Relaxed structures: amorphous SiO2/HfO2 with an oxide layer of 75% Ce and 25% Zr

Each slab has the added oxide between SiO2 below and HfO2 above. Learned potentials melted, quenched and relaxed it. DFT then relaxed only its middle, for up to 12 steps.

A slab (Ce6Hf24O112Si24Zr2), relaxed in r2SCAN:
168
Lattice="10.5 0 0 0 10.5 0 0 0 30" pbc="T T F"
O 0.461 9.756 5.452
O 0.655 1.933 5.557
O 9.621 7.134 5.647
O 3.019 0.403 5.885
O 9.746 4.379 5.951
Si 1.363 0.512 6.061
Si 9.87 8.713 6.145
O 8.379 9.39 6.135
Si 10.28 2.947 6.542
Si 9.252 5.818 6.595
O 5.738 10.232 6.564
Si 4.124 10.233 6.942
O 7.651 5.815 7
O 3.642 8.702 7.003
O 8.962 2.128 7.08
O 4.944 6.432 7.078
Si 7.14 9.61 7.192
O 2.16 6.698 7.541
O 0.056 8.493 7.598
O 1.25 0.537 7.678
Si 3.674 7.267 7.713
Si 6.43 6.566 7.793
O 0.745 3.134 7.857
O 6.796 8.162 7.856
O 10.139 5.967 7.951
Si 0.728 7.141 8.194
O 7.773 0.113 8.306
O 4.055 0.388 8.435
Si 8.644 1.46 8.532
Si 0.999 1.764 8.714
O 7.609 2.484 9.341
O 6.143 5.999 9.314
O 3.961 7.389 9.308
O 10.033 1.347 9.351
O 2.241 1.838 9.713
Si 3.747 1.22 9.775
O 4.879 2.404 9.758
O 0.926 7.393 9.773
O 10.064 4.135 10.22
Si 4.921 6.57 10.343
Si 6.358 2.282 10.422
Ce 8.139 4.851 10.5
O 4.201 5.279 10.912
O 3.955 0.249 11.038
O 6.482 0.859 11.145
Si 0.431 7.542 11.336
O 6.579 3.547 11.414
O 2.022 4.149 11.458
O 5.732 7.306 11.5
O 9.563 8.48 11.54
Si 0.451 4.391 11.578
O 0.171 5.998 11.812
Si 5.206 0.376 12.105
Si 3.206 4.995 12.197
O 8.153 5.68 12.278
O 1.293 8.593 12.266
O 10.457 0.54 12.432
O 10.305 3.295 12.584
Si 10.381 9.426 12.709
O 5.626 9.491 12.732
O 2.636 6.358 12.844
Si 5.838 7.937 13.03
O 4.863 1.56 13.11
Si 0.275 1.883 13.331
O 3.979 4.216 13.368
Zr 5.816 3.229 13.649
O 1.829 2.013 13.679
O 7.309 7.636 13.72
O 7.544 2.328 13.901
Si 8.009 6.145 13.867
O 4.82 7.34 14.097
O 9.934 9.103 14.206
O 6.797 5.129 14.311
O 9.943 1.854 14.713
O 9.402 6.098 14.671
O 1.693 4.684 15.048
Ce 2.918 6.532 15.029
Si 8.446 2.24 15.226
O 5.616 10.019 15.449
Ce 2.73 2.736 15.481
O 5.251 3.291 15.568
O 8.492 3.735 15.938
O 2.941 0.709 16.028
O 3.343 8.469 16.015
Hf 10.38 4.634 16.212
Ce 9.712 8.261 16.223
O 7.934 1.218 16.311
Hf 6.386 4.823 16.376
Ce 5.875 8.475 16.362
O 4.701 5.988 16.581
O 1.012 9.564 16.641
Si 2.605 9.745 16.636
O 0.924 2.969 16.741
O 7.658 6.387 16.719
O 0.772 6.475 16.652
O 7.961 9.147 16.845
Hf 7.83 0.543 18.155
O 9.796 4.901 18.21
O 3.034 10.005 18.222
O 5.939 10.001 18.3
O 9.68 10.111 18.318
Ce 0.818 1.062 18.358
O 6.286 4.763 18.377
O 2.689 4.92 18.434
O 2.946 2.184 18.487
O 6.245 2.003 18.607
O 9.416 2.111 18.552
O 2.75 7.407 18.612
O 6.131 7.369 18.62
O 9.68 7.471 18.581
Hf 4.391 6.104 18.821
Zr 1.017 6.2 18.839
Hf 7.971 6.246 18.799
Hf 4.524 0.93 18.941
Hf 9.65 3.486 20.025
Hf 2.696 3.564 20.008
Hf 9.697 8.931 20.039
O 1.02 9.978 20.042
O 7.878 9.963 20.043
Hf 6.319 3.446 20.066
Hf 2.709 8.818 20.068
Hf 6.175 8.819 20.078
O 0.912 4.722 20.234
O 4.502 4.669 20.214
O 8.02 4.762 20.159
O 0.953 2.231 20.369
O 4.425 10.001 20.372
O 4.489 2.194 20.54
O 4.439 7.425 20.51
O 0.953 7.488 20.501
O 7.936 7.476 20.488
O 7.954 2.298 20.616
O 2.701 3.373 22.175
O 6.203 3.374 22.175
O 9.704 3.372 22.178
O 2.704 8.623 22.173
O 6.207 8.625 22.172
O 9.707 8.625 22.171
O 2.703 0.846 22.368
O 6.205 0.848 22.369
O 9.703 0.845 22.371
O 2.704 6.097 22.371
O 6.202 6.096 22.37
O 9.701 6.097 22.372
Hf 0.953 1.96 22.659
Hf 4.454 1.961 22.657
Hf 7.955 1.962 22.661
Hf 0.953 7.21 22.655
Hf 4.453 7.212 22.657
Hf 7.951 7.21 22.658
Hf 2.703 4.624 23.76
Hf 6.201 4.624 23.76
Hf 9.702 4.624 23.762
Hf 2.703 9.874 23.757
Hf 6.204 9.875 23.757
Hf 9.703 9.872 23.759
O 0.953 3.329 24.132
O 4.452 3.328 24.13
O 7.954 3.33 24.132
O 0.953 8.579 24.127
O 4.455 8.58 24.128
O 7.953 8.579 24.129
O 0.954 0.52 24.185
O 4.453 0.52 24.182
O 7.953 0.521 24.187
O 0.953 5.77 24.183
O 4.453 5.77 24.184
O 7.949 5.77 24.186

A slab (Ce6Hf24O112Si24Zr2), relaxed in r2SCAN:
168
Lattice="10.5 0 0 0 10.5 0 0 0 30" pbc="T T F"
O 3.448 8.718 5.449
O 0.634 7.739 5.603
O 6.03 9.548 5.578
O 8.596 8.468 5.937
O 4.009 0.845 6.045
O 7.993 0.663 6.21
Si 2.166 7.961 6.175
Si 4.506 9.771 6.16
O 9.42 3.087 6.329
O 9.349 5.873 6.42
O 2.666 6.396 6.401
Si 7.485 9.611 6.351
O 3.148 3.468 6.512
Si 9.773 7.464 6.493
O 10.472 0.589 6.595
Si 9.185 1.55 6.888
Si 3.411 1.947 7.107
Si 9.834 4.478 7.134
Si 2.521 4.906 7.109
O 0.948 4.583 7.283
O 1.863 9.152 7.289
Si 1.078 0.036 7.65
O 2.069 1.305 7.766
O 4.611 9.432 7.758
O 7.209 9.273 7.914
O 10.144 7.732 8.07
O 4.399 2.02 8.405
O 8.902 1.745 8.488
O 3.348 5.159 8.466
O 9.188 4.302 8.622
Si 5.838 8.989 8.712
O 0.243 10.16 8.99
O 5.655 7.423 9.101
Si 10.333 8.634 9.398
Si 9.188 2.989 9.559
O 6.245 4.882 9.594
Si 4.32 2.087 10.028
Si 3.211 4.973 10.074
O 5.876 9.739 10.127
Si 5.805 6.316 10.224
O 8.921 8.558 10.197
O 5.885 2.312 10.288
O 1.001 7.927 10.284
O 3.459 3.402 10.464
O 1.685 5.347 10.455
O 10.43 2.869 10.61
O 8.085 3.359 10.668
Si 6.531 3.704 10.663
O 4.294 5.982 10.795
O 4.046 0.787 11.002
O 9.732 6.281 11.2
Si 0.855 6.547 11.151
O 7.041 6.835 11.165
Si 8.552 7.431 11.322
Si 5.287 10.302 11.514
Si 10.367 2.597 12.23
O 6.13 4.16 12.156
O 6.48 0.493 12.362
O 0.985 1.467 12.365
O 4.834 9.059 12.517
O 1.491 6.677 12.624
O 8.686 8.266 12.709
O 8.92 2.065 12.769
O 1.185 9.456 13.019
O 0.176 3.808 13.336
Si 1.147 0.456 13.591
Ce 7.623 3.962 13.627
O 8.299 5.984 13.589
Ce 7.939 0.276 13.874
Hf 1.528 7.913 14.104
Si 4.846 8.749 14.122
Si 8.612 7.451 14.227
O 2.475 0.859 14.379
O 10.331 0.507 14.608
O 5.263 7.283 14.678
O 3.304 8.847 14.662
O 7.143 2.042 14.823
O 10.12 7.904 14.771
O 7.615 8.663 14.776
Si 0.227 4.077 14.981
O 5.484 10.012 14.984
O 0.737 5.57 15.34
O 6.442 4.699 15.422
O 9.143 3.962 15.481
Hf 3.672 0.249 15.807
O 1.051 3.034 15.895
O 8.484 6.71 15.937
O 3.512 4.608 16.141
Zr 4.929 5.925 16.142
O 1.54 8.074 16.25
O 4.676 1.891 16.342
O 8.058 0.254 16.514
Hf 10.451 6.865 16.699
Ce 0.085 0.932 16.826
Hf 6.622 1.75 16.801
Hf 7.923 4.925 16.885
O 2.258 1.163 17.002
Ce 7.412 8.612 17.006
Zr 2.891 3.074 17.222
O 6.452 6.218 17.544
O 3.888 9.756 17.594
O 6.979 3.412 17.825
O 3.972 6.899 17.817
Hf 2.552 8.319 17.938
O 9.52 5.428 18.042
O 9.296 8.114 18.006
O 9.765 2.304 18.064
O 0.949 9.896 18.354
O 1.115 6.818 18.563
O 6.161 8.758 18.591
O 6.36 1.082 18.718
O 4.335 3.155 18.737
O 1.748 3.273 19.019
Hf 9.505 6.852 19.648
Ce 5.601 6.686 19.701
Ce 4.864 10.28 19.723
Hf 10.246 3.172 19.788
Hf 6.474 2.995 19.877
O 7.657 6.677 19.947
O 2.667 8.497 20.011
O 8.345 3.397 20.123
O 2.828 0.92 20.166
Hf 1.238 10.213 20.281
Hf 3.314 3.07 20.395
O 3.045 5.109 20.548
Hf 1.862 6.586 20.466
O 5.534 4.632 20.624
O 0.106 5.242 20.629
O 0.091 1.395 20.71
O 0.09 8.284 20.742
O 5.121 1.759 20.847
O 5.161 8.455 20.841
O 1.375 3.2 22.434
O 6.625 3.19 22.435
O 1.378 6.688 22.429
O 6.627 6.692 22.432
O 1.377 10.191 22.433
O 6.628 10.186 22.434
O 4.1 3.189 22.628
O 9.348 3.195 22.625
O 4.102 6.689 22.625
O 9.351 6.692 22.622
O 4.102 10.189 22.625
O 9.353 10.195 22.628
Hf 5.216 1.439 22.919
Hf 10.466 1.445 22.918
Hf 5.217 4.941 22.918
Hf 10.469 4.943 22.916
Hf 5.22 8.439 22.918
Hf 10.469 8.441 22.913
Hf 2.632 3.191 24.017
Hf 7.882 3.192 24.018
Hf 2.633 6.689 24.014
Hf 7.885 6.69 24.015
Hf 2.633 10.188 24.016
Hf 7.883 10.19 24.017
O 1.339 1.447 24.387
O 3.779 1.438 24.441
O 6.589 1.44 24.388
O 9.03 1.443 24.443
O 1.34 4.947 24.391
O 3.782 4.94 24.442
O 6.591 4.944 24.388
O 9.033 4.942 24.441
O 1.341 8.44 24.385
O 3.782 8.439 24.442
O 6.592 8.441 24.392
O 9.033 8.44 24.438

A slab (Ce6Hf24O112Si24Zr2), relaxed in r2SCAN:
168
Lattice="10.5 0 0 0 10.5 0 0 0 29" pbc="T T F"
O 0.962 0.732 5.243
O 6.463 9.793 5.189
O 8.982 10.395 5.25
O 8.366 7.775 5.427
O 3.79 0.089 5.471
O 9.45 2.54 5.491
O 7.145 3.904 5.57
O 9.337 5.275 5.8
Si 7.912 9.303 5.768
Si 9.97 1.032 5.851
O 4.889 5.607 5.873
O 4.597 8.189 5.918
Si 5.062 9.721 6.027
Si 2.286 0.317 6.107
O 4.737 3.018 6.113
Si 8.681 3.822 6.138
Si 5.747 4.28 6.305
Si 9.066 6.73 6.482
Si 4.341 6.861 6.778
O 0.046 7.358 6.812
O 1.889 9.407 6.819
O 2.49 1.681 6.981
O 2.732 6.909 7.124
Si 3.699 2.698 7.303
Si 1.471 7.931 7.376
O 7.829 9.237 7.402
O 9.979 0.842 7.466
O 5.452 10.163 7.567
O 8.011 6.479 7.742
O 8.748 3.639 7.758
O 3.157 4.156 7.843
O 6.177 4.528 7.856
O 5.326 6.929 8.088
O 4.516 2.015 8.522
O 0.675 4.201 8.482
Si 6.609 5.971 8.463
Si 6.807 9.943 8.457
O 7.507 0.94 8.627
Si 9.12 1.087 8.896
Si 9.702 3.947 9.033
O 1.015 7.581 8.979
Si 2.164 4.135 9.114
O 9.561 2.457 9.706
Si 3.683 1.708 9.915
O 2.372 2.711 9.875
O 9.649 5.357 9.868
O 6.863 9.184 9.866
O 3.293 0.135 9.988
O 6.941 5.965 10.023
Si 10.443 6.854 10.042
O 9.34 10.374 9.987
O 2.555 5.392 10.081
O 9.149 7.829 10.093
O 3.538 7.96 10.301
Si 8.385 9.154 10.51
Si 3.416 6.475 10.93
O 6.646 3.578 11.036
Si 3.201 9.409 11.084
O 4.494 2.143 11.222
Si 6.447 5.157 11.323
O 4.836 5.656 11.375
O 0.587 6.846 11.517
O 1.727 9.421 11.743
Si 5.899 2.431 11.972
O 8.134 9.138 12.106
O 6.642 1.024 12.174
O 4.378 9.612 12.174
O 3.012 6.722 12.476
O 6.947 5.596 12.789
Ce 0.045 8.826 12.936
Zr 6.184 9.687 12.938
O 5.676 3.225 13.364
Ce 1.242 5.748 13.636
Hf 4.653 6.038 13.613
O 3.091 4.408 13.653
O 9.728 6.546 13.722
O 5.911 7.677 13.684
O 0.177 0.284 13.924
Zr 7.843 6.937 14.403
O 1.397 8.001 14.462
O 8.851 8.819 14.637
O 8.162 2.163 14.679
O 6.463 10.163 14.837
O 2.511 1.544 14.868
Hf 6.786 3.493 15.049
O 3.339 6.631 15.021
Si 1.133 0.785 15.162
O 5.251 5.019 15.288
Ce 8.595 0.334 15.436
Ce 3.34 3.434 15.503
O 7.776 5.268 15.491
O 1.246 4.92 15.613
Si 2.604 7.965 15.6
O 3.743 9.097 15.708
O 0.149 1.871 15.9
O 5.274 2.372 15.852
O 1.171 10.005 16.172
O 6.92 7.494 16.293
Ce 5.581 9.277 16.812
Hf 6.097 5.784 17.075
O 1.946 7.616 17.09
O 6.997 0.665 17.333
O 6.924 3.742 17.331
Ce 0.473 5.605 17.547
O 9.516 0.287 17.643
O 9.569 3.887 17.641
O 4.403 4.047 17.639
O 4.718 7.198 17.606
O 4.37 0.515 17.665
O 9.804 7.587 17.669
Hf 0.21 2.156 17.886
Hf 5.601 2.191 17.896
O 1.748 3.46 17.946
Hf 0.553 9.264 17.948
O 1.446 0.754 18.577
O 7.239 5.856 18.776
O 7.213 9.041 18.86
Hf 8.126 0.353 19.129
Hf 8.206 3.959 19.1
O 1.993 5.805 19.073
Hf 3.362 7.381 19.096
Hf 3.206 4.117 19.223
Hf 8.451 7.49 19.183
Hf 3.223 0.219 19.259
O 2.017 8.957 19.259
O 7.036 2.19 19.397
O 4.166 2.199 19.599
O 9.585 2.179 19.61
O 9.619 5.641 19.628
O 4.424 5.673 19.744
O 4.459 9.115 19.656
O 9.68 9.231 19.675
O 3.214 0.421 21.309
O 8.467 0.427 21.295
O 3.214 3.911 21.316
O 8.467 3.923 21.295
O 3.217 7.409 21.308
O 8.469 7.421 21.292
O 0.491 0.423 21.504
O 5.737 0.423 21.492
O 0.492 3.921 21.508
O 5.739 3.921 21.498
O 0.495 7.424 21.499
O 5.74 7.419 21.489
Hf 4.619 2.171 21.794
Hf 9.876 2.173 21.787
Hf 4.622 5.669 21.794
Hf 9.877 5.673 21.783
Hf 4.624 9.169 21.786
Hf 9.879 9.173 21.784
Hf 1.959 0.419 22.895
Hf 7.208 0.424 22.878
Hf 1.957 3.918 22.9
Hf 7.211 3.924 22.88
Hf 1.959 7.418 22.893
Hf 7.21 7.423 22.875
O 8.499 5.677 23.247
O 8.498 9.174 23.245
O 0.807 2.17 23.324
O 3.25 2.163 23.273
O 6.059 2.173 23.314
O 8.498 2.177 23.252
O 0.807 5.673 23.32
O 3.249 5.668 23.268
O 6.059 5.676 23.314
O 0.808 9.171 23.321
O 3.251 9.165 23.257
O 6.059 9.173 23.307

A slab (Ce6Hf24O112Si24Zr2), relaxed in r2SCAN:
168
Lattice="10.5 0 0 0 10.5 0 0 0 30" pbc="T T F"
O 3.967 4.629 5.385
O 3.258 1.998 5.62
O 1.226 3.705 5.676
O 4.621 7.228 5.718
Si 2.859 3.557 5.98
O 6.643 5.344 6.048
Si 5.016 5.669 6.132
O 9.648 1.973 6.448
O 9.304 4.615 6.428
O 6.356 9.007 6.382
O 3.869 9.921 6.437
O 8.404 7.239 6.486
O 8.76 9.915 6.609
Si 10.417 3.417 6.658
Si 4.815 8.59 6.652
Si 8.084 5.656 6.813
Si 3.644 0.997 6.867
Si 7.81 8.662 7.014
Si 8.967 0.831 7.397
O 5.014 1.647 7.455
O 2.965 3.715 7.591
O 4.716 5.544 7.71
O 2.458 1.23 8.009
O 7.546 1.38 7.955
O 0.539 3.223 8.177
O 4.599 8.04 8.181
O 8.011 5.58 8.441
O 2.336 6.853 8.365
Si 2.073 2.758 8.543
Si 6.07 1.26 8.602
Si 3.93 6.607 8.607
O 7.625 8.585 8.647
O 9.85 0.458 8.691
O 5.637 10.237 8.971
O 10.43 6.488 9.165
O 0.984 8.976 9.257
Si 1.229 7.388 9.445
Si 8.939 6.048 9.72
Si 6.534 9.116 9.736
O 6.046 2.287 9.845
Si 0.167 10.214 9.867
O 2.52 3.039 10.03
O 4.091 6.266 10.171
O 5.869 7.923 10.551
O 1.008 0.854 10.653
O 8.504 7.289 10.685
O 8.858 4.816 10.77
O 7.468 9.766 10.913
O 1.585 7.213 11.033
O 9.952 9.461 11.137
Si 5.663 2.129 11.403
Si 4.812 7.056 11.415
Si 2.863 3.382 11.546
Si 8.575 8.694 11.457
O 5.011 0.668 11.59
O 4.461 3.219 11.794
O 2.421 4.864 11.876
Si 1.516 6.111 12.236
Si 1.317 0.98 12.252
O 3.989 8.117 12.339
Si 9.185 4.827 12.379
O 2.053 2.386 12.516
O 6.787 2.489 12.496
O 10.49 5.785 12.518
O 5.27 6.003 12.546
O 9.609 3.303 12.745
O 2.371 10.305 12.669
O 8.468 8.433 13.048
O 0.072 0.668 13.225
O 8.09 5.42 13.396
Ce 4.655 10.239 13.432
O 2.064 6.831 13.583
Zr 1.521 8.8 13.753
O 7.209 0.051 13.926
Ce 8.753 1.766 13.859
Ce 5.449 3.74 14.105
O 5.894 8.38 14.073
Si 7.408 8.956 14.177
Hf 4.375 6.856 14.286
O 3.838 4.844 14.469
O 4.651 1.528 14.572
O 3.221 8.82 14.764
O 7.83 3.576 14.899
Si 7.918 5.344 15.133
O 6.275 5.82 15.111
O 0.429 9.116 15.294
O 9.2 6.31 15.531
O 7.898 8.629 15.662
O 9.545 1.939 16.12
O 4.218 6.761 16.329
O 2.569 0.907 16.398
O 5.641 3.271 16.365
Zr 9.835 7.906 16.574
O 1.282 7.106 16.704
Hf 4.604 1.438 16.762
O 6.742 1.011 16.887
Hf 7.671 2.813 16.916
O 7.646 4.947 16.86
O 4.841 9.869 17.012
Ce 2.75 9.006 17.063
Hf 0.742 1.401 17.205
Hf 5.723 5.681 17.311
Hf 6.91 9.505 17.367
O 9.032 9.755 17.425
Ce 2.205 5.497 17.751
O 6.599 7.512 17.887
O 1.318 3.151 17.989
O 4.047 4.516 17.957
O 1.1 10.033 18.074
O 4.077 1.871 18.59
O 3.157 7.526 18.561
O 10.003 7.711 18.664
O 7.479 3.131 18.792
O 10.106 1.478 18.97
O 7.33 9.497 19.311
O 0.409 5.128 19.409
O 6.029 5.643 19.42
Ce 9.606 9.861 19.449
Hf 3.712 3.331 19.845
Hf 0.205 3.18 19.908
O 3 5.277 20.04
Hf 7.011 7.47 19.984
O 8.385 5.881 20.332
Hf 7.197 4.176 20.398
Hf 10.269 6.708 20.437
Hf 3.452 7.1 20.485
O 1.927 2.884 20.796
O 5.271 7.977 20.829
O 5.371 3.326 20.877
O 8.961 3.271 20.924
O 1.621 7.831 20.852
O 8.884 8.255 20.909
O 0.057 1.581 22.549
O 0.06 6.83 22.55
O 3.562 1.581 22.554
O 7.058 1.583 22.552
O 3.561 6.831 22.553
O 7.055 6.832 22.554
O 0.061 4.106 22.745
O 3.562 4.108 22.745
O 7.056 4.109 22.747
O 0.059 9.358 22.745
O 3.562 9.358 22.746
O 7.058 9.36 22.744
Hf 1.812 2.992 23.033
Hf 5.309 2.991 23.037
Hf 8.808 2.992 23.034
Hf 1.81 8.243 23.031
Hf 5.31 8.241 23.035
Hf 8.809 8.243 23.034
Hf 0.06 0.33 24.134
Hf 3.562 0.327 24.137
Hf 7.06 0.328 24.136
Hf 0.061 5.578 24.133
Hf 3.561 5.578 24.136
Hf 7.058 5.577 24.138
O 1.806 1.623 24.507
O 5.313 1.622 24.512
O 8.812 1.622 24.509
O 1.807 6.872 24.503
O 5.309 6.871 24.51
O 8.811 6.869 24.504
O 1.813 4.43 24.56
O 5.308 4.427 24.568
O 8.809 4.428 24.56
O 1.812 9.682 24.558
O 5.311 9.679 24.563
O 8.809 9.68 24.56

A slab (Ce6Hf24O112Si24Zr2), relaxed in r2SCAN:
168
Lattice="10.5 0 0 0 10.5 0 0 0 30" pbc="T T F"
O 2.502 4.258 5.337
O 5.231 5.897 5.559
O 10.445 3.09 5.755
Si 3.899 4.96 5.986
O 7.493 2.953 6.181
O 7.966 6.501 6.215
Si 1.437 3.488 6.35
O 4.702 3.563 6.314
Si 9.06 3.06 6.695
Si 6.396 6.218 6.703
O 0.376 6.528 6.728
O 2.119 2.193 7.014
O 3.147 6.063 6.959
Si 6.14 3.351 7.063
Si 9.309 6.097 7.098
O 9.16 4.525 7.34
O 6.425 4.864 7.64
Si 1.668 5.991 7.649
O 5.918 7.503 7.559
O 9.197 1.808 7.729
O 1.319 4.409 7.71
O 5.834 2.175 8.133
O 5.696 10.062 8.297
O 3.481 0.656 8.379
O 9.209 6.753 8.547
Si 2.323 1.757 8.566
Si 6.169 8.598 8.718
Si 5.029 0.92 8.797
O 7.749 8.847 8.909
O 0.892 1.212 9.088
O 1.892 6.64 9.129
Si 9.854 1.72 9.211
Si 8.866 7.916 9.62
O 2.822 2.844 9.667
O 9.825 3.231 9.758
O 5.413 8.093 10.049
O 10.087 8.843 10.17
O 9.248 0.777 10.412
O 5.142 0.955 10.383
Si 1.611 6.12 10.639
O 0.122 5.5 10.817
Si 9.618 4.237 10.982
O 8.039 4.7 10.966
O 8.265 7.266 10.959
O 2.694 5.008 11.092
Si 2.974 3.416 11.199
Si 10.184 10.121 11.176
O 1.742 7.461 11.52
O 1.121 0.17 11.586
Si 5.561 7.858 11.632
O 4.529 3.141 11.653
Si 5.015 1.607 11.834
Si 7.65 6.041 11.802
O 6.058 6.326 11.902
O 2.083 2.659 12.314
O 9.794 3.506 12.399
O 4.169 8.188 12.388
O 6.553 8.899 12.368
O 6.448 1.361 12.531
O 9.484 9.925 12.672
O 4.061 0.728 12.813
Si 2.627 7.887 12.797
Ce 8.309 2.142 13.21
O 8.352 5.905 13.255
Ce 1.948 0.826 13.49
O 2.045 9.128 13.61
O 2.673 6.539 13.69
Ce 5.809 9.881 14.077
Si 9.316 9.659 14.279
O 7.98 0.027 14.602
O 9.797 2.055 14.614
O 6.978 3.038 14.673
O 9.3 8.128 14.819
Ce 9.563 5.84 14.968
O 0.083 10.17 15.236
Si 2.577 6.278 15.265
O 4.114 10.082 15.302
O 2.579 4.666 15.373
O 6.31 8.177 15.485
O 1.652 2.1 15.755
O 1.116 6.871 15.752
Si 7.105 3.641 16.147
O 7.956 5.056 16.108
O 3.725 7.016 16.101
Si 1.725 3.637 16.275
O 0.139 4.153 16.293
Ce 10.009 1.645 16.641
Zr 0.214 8.518 16.685
Hf 4.009 8.825 16.79
O 8.164 2.737 17.033
O 5.764 3.976 16.986
O 9.311 6.948 17.08
Zr 7.435 8.07 17.093
O 2.06 9.35 17.193
O 8.967 9.573 17.291
O 5.796 9.495 17.514
O 2.318 3.647 17.767
O 6.956 6.394 18.398
Ce 9.132 4.822 18.459
O 10.255 3.026 18.734
Hf 5.565 4.89 18.74
O 0.316 0.559 18.792
O 3.813 6.022 18.834
O 3.854 0.615 19.029
O 0.599 5.716 19.006
O 0.329 8.499 18.951
O 3.842 8.651 18.983
O 7.443 0.696 19.097
O 7.42 8.698 19.201
Hf 2.079 9.902 19.273
Hf 2.354 4.749 19.399
Hf 9.121 9.911 19.404
Hf 5.681 10.132 19.41
O 7.111 3.805 19.505
O 4.263 3.661 19.785
O 9.006 6.176 20.354
Hf 0.269 2.093 20.47
Hf 7.56 2.143 20.521
Hf 0.359 7.167 20.513
Hf 7.313 7.211 20.533
Hf 3.894 7.308 20.509
Hf 3.707 1.952 20.558
O 1.962 0.877 20.714
O 5.617 6.13 20.681
O 9.201 0.863 20.847
O 5.639 1.327 20.795
O 1.964 3.399 20.913
O 2.2 6.205 20.899
O 2.078 8.704 20.934
O 9.195 8.638 21.023
O 5.563 8.783 20.989
O 9.182 3.406 21.06
O 0.351 2.315 22.643
O 3.848 2.315 22.644
O 7.35 2.318 22.643
O 0.352 7.566 22.645
O 3.849 7.566 22.646
O 7.353 7.567 22.645
O 0.356 4.843 22.84
O 3.855 4.842 22.84
O 7.356 4.844 22.837
O 0.354 10.092 22.839
O 3.854 10.091 22.84
O 7.355 10.093 22.837
Hf 2.104 3.727 23.129
Hf 5.605 3.729 23.127
Hf 9.105 3.729 23.127
Hf 2.104 8.978 23.131
Hf 5.604 8.979 23.129
Hf 9.104 8.979 23.13
Hf 0.355 1.065 24.227
Hf 3.855 1.065 24.228
Hf 7.355 1.065 24.226
Hf 0.357 6.314 24.23
Hf 3.857 6.312 24.23
Hf 7.356 6.314 24.229
O 2.101 2.357 24.602
O 5.602 2.359 24.599
O 9.102 2.359 24.599
O 2.102 7.607 24.605
O 5.602 7.608 24.601
O 9.104 7.609 24.603
O 2.107 5.166 24.655
O 5.607 5.167 24.653
O 9.106 5.167 24.653
O 2.105 10.416 24.654
O 5.606 10.417 24.652
O 9.104 10.417 24.653
